Relaxed structures: I4/mmm In(110) on Fm-3m Li2Te(111)

5 cells of In(110) on 3 of Li2Te(111), with [1-10] along [10-1]; the film is strained by +0.9% and −2.0% in the plane and +1.4% along its normal. The learned potential PET-MAD placed the film on the substrate, for up to three pairs of terminations. DFT then relaxed up to 6 Å on each side of the interface, with the rest of the substrate held and the rest of the film rigid, and the same atoms of each slab alone.

The interface (In25Li30Te15), relaxed in r2SCAN+rVV10:
70
Lattice="4.5849 0 0 -2.2925 11.9119 0 0 0 43.2" pbc="T T F"
Li 2.299 1.327 7.354
Li 0.007 5.297 7.354
Li 2.299 9.268 7.354
Te 0.005 2.649 8.021
Te 2.297 6.619 8.021
Te 0.005 10.59 8.021
Li 0.007 0.005 8.987
Li 2.3 3.975 8.987
Li 0.007 7.946 8.987
Li -0.001 2.646 10.832
Li 2.292 6.617 10.832
Li -0.001 10.588 10.832
Te 0 0 11.77
Te 2.292 3.971 11.77
Te 0 7.941 11.77
Li 2.292 1.323 12.706
Li 0 5.294 12.706
Li 2.292 9.265 12.706
Li 0 0 14.578
Li 2.292 3.971 14.578
Li 0 7.941 14.578
Te 2.292 1.323 15.514
Te 0 5.294 15.514
Te 2.292 9.265 15.514
Li 0 2.647 16.45
Li 2.292 6.618 16.45
Li 0 10.588 16.45
Li 2.292 1.323 18.321
Li 0 5.294 18.321
Li 2.292 9.265 18.321
Te -0.006 2.651 19.25
Te 2.293 6.614 19.243
Te 0 10.591 19.236
Li 2.283 3.975 20.166
Li 0.001 7.944 20.186
Li -2.292 11.91 20.174
Li -0.01 2.625 22.04
Li 2.289 6.651 22.038
Li -0.002 10.589 22.027
Te 4.577 0.006 22.983
Te 2.276 3.963 23.014
Te 0.004 7.955 22.98
Li -0.015 5.332 23.804
Li 2.307 9.28 23.8
Li 2.277 1.284 23.896
In 1.703 3.743 26.306
In -0.586 10.85 26.406
In 4.014 1.378 26.51
In 1.685 8.438 26.614
In -0.626 6.101 26.659
In 1.694 1.324 28.83
In -0.628 3.687 28.848
In 1.698 10.908 28.795
In 1.665 6.072 28.899
In -0.597 8.558 28.883
In 3.981 1.329 31.277
In 1.688 3.712 31.277
In -0.604 6.094 31.277
In 1.688 8.477 31.277
In -0.604 10.859 31.277
In 1.688 1.323 33.617
In -0.604 3.706 33.617
In 1.688 6.088 33.617
In -0.604 8.471 33.617
In 1.688 10.853 33.617
In 3.981 1.328 35.98
In 1.689 3.711 35.98
In -0.604 6.093 35.98
In 1.689 8.476 35.98
In -0.604 10.858 35.98

The strained slab of I4/mmm In(110) alone (In25), relaxed in r2SCAN+rVV10:
25
Lattice="4.5849 0 0 -2.2925 11.9119 0 0 0 23.04" pbc="T T F"
In 3.989 1.335 6.731
In 1.696 3.718 6.731
In -0.596 6.1 6.731
In 1.696 8.482 6.731
In -0.596 10.865 6.731
In 1.696 1.334 9.089
In -0.596 3.717 9.089
In 1.696 6.099 9.089
In -0.596 8.482 9.089
In 1.696 10.864 9.089
In 3.989 1.334 11.521
In 1.696 3.716 11.521
In -0.596 6.099 11.521
In 1.696 8.481 11.521
In -0.596 10.864 11.521
In 1.696 1.328 13.861
In -0.596 3.711 13.861
In 1.696 6.093 13.861
In -0.596 8.475 13.861
In 1.696 10.858 13.861
In 3.989 1.333 16.224
In 1.697 3.715 16.224
In -0.596 6.098 16.224
In 1.697 8.48 16.224
In -0.596 10.863 16.224
